Relaxed crystal structures

Ca3Pt2Bi3 (Cmcm), relaxed in r2SCAN+rVV10:
{"group": "Cmcm", "cell": {"a": 4.667, "b": 11.236, "c": 15.727}, "sites": [["Ca", "4c", 0, 0.1424, 0.25], ["Ca", "8f", 0, 0.4176, 0.1119], ["Pt", "8f", 0, 0.3041, 0.6096], ["Bi", "4c", 0, 0.8475, 0.25], ["Bi", "8f", 0, 0.1316, 0.0322]]}

Ca2Pd5Bi3 (Cmc21), relaxed in r2SCAN+rVV10:
{"group": "Cmc2_1", "cell": {"a": 4.361, "b": 25.913, "c": 7.514}, "sites": [["Ca", "4a", 0, 0.0196, 0], ["Ca", "4a", 0, 0.3165, 0.0534], ["Pd", "4a", 0, 0.1256, 0.1948], ["Pd", "4a", 0, 0.2018, 0.8834], ["Pd", "4a", 0, 0.2318, 0.3153], ["Pd", "4a", 0, 0.3846, 0.4444], ["Pd", "4a", 0, 0.4634, 0.1877], ["Bi", "4a", 0, 0.1061, 0.705], ["Bi", "4a", 0, 0.293, 0.6158], ["Bi", "4a", 0, 0.434, 0.8056]]}

Ca3TlBi2 (Immm), relaxed in r2SCAN+rVV10:
{"group": "Immm", "cell": {"a": 4.434, "b": 4.87, "c": 17.337}, "sites": [["Ca", "2a", 0, 0, 0], ["Ca", "4j", 0.5, 0, 0.3274], ["Tl", "2c", 0.5, 0.5, 0], ["Bi", "4j", 0.5, 0, 0.1419]]}

Ca3TlBi2 (P4/mmm), relaxed in r2SCAN+rVV10:
{"group": "P4/mmm", "cell": {"a": 3.996, "c": 11.198}, "sites": [["Tl", "1a", 0, 0, 0], ["Ca", "2h", 0.5, 0.5, 0.1665], ["Bi", "2g", 0, 0, 0.3243], ["Ca", "1d", 0.5, 0.5, 0.5]]}

BaCaBi3 (Pnna), relaxed in r2SCAN+rVV10:
{"group": "Pnna", "cell": {"a": 15.161, "b": 6.894, "c": 6.673}, "sites": [["Ba", "4c", 0.25, 0, 0.0506], ["Ca", "4d", 0.5011, 0.25, 0.25], ["Bi", "4d", 0.054, 0.25, 0.25], ["Bi", "8e", 0.1457, 0.5559, 0.9289]]}

CaZnBi2 (I4/mmm), relaxed in r2SCAN+rVV10:
{"group": "I4/mmm", "cell": {"a": 4.472, "c": 21.679}, "sites": [["Ca", "4e", 0, 0, 0.1193], ["Zn", "4d", 0, 0.5, 0.25], ["Bi", "4c", 0, 0.5, 0], ["Bi", "4e", 0, 0, 0.3323]]}

CaZnBi2 (P4/nmm), relaxed in r2SCAN+rVV10:
{"group": "P4/nmm", "origin": 2, "cell": {"a": 4.476, "c": 10.826}, "sites": [["Ca", "2c", 0.25, 0.25, 0.2387], ["Zn", "2b", 0.75, 0.25, 0.5], ["Bi", "2a", 0.75, 0.25, 0], ["Bi", "2c", 0.25, 0.25, 0.6649]]}

CaAgBi2 (P4/nmm), relaxed in r2SCAN+rVV10:
{"group": "P4/nmm", "origin": 2, "cell": {"a": 4.608, "c": 10.076}, "sites": [["Ca", "2c", 0.25, 0.25, 0.243], ["Ag", "2a", 0.75, 0.25, 0], ["Bi", "2b", 0.75, 0.25, 0.5], ["Bi", "2c", 0.25, 0.25, 0.818]]}

CaCdBi2 (P4/nmm), relaxed in r2SCAN+rVV10:
{"group": "P4/nmm", "origin": 2, "cell": {"a": 4.548, "c": 11.127}, "sites": [["Ca", "2c", 0.25, 0.25, 0.2296], ["Cd", "2b", 0.75, 0.25, 0.5], ["Bi", "2a", 0.75, 0.25, 0], ["Bi", "2c", 0.25, 0.25, 0.6832]]}

BaCaBi3 (Imm2), relaxed in r2SCAN+rVV10:
{"group": "Imm2", "cell": {"a": 4.564, "b": 8.002, "c": 9.709}, "sites": [["Ba", "2b", 0, 0.5, 0.215], ["Ca", "2b", 0, 0.5, 0.763], ["Bi", "2a", 0, 0, 0.0063], ["Bi", "4d", 0, 0.2014, 0.4857]]}
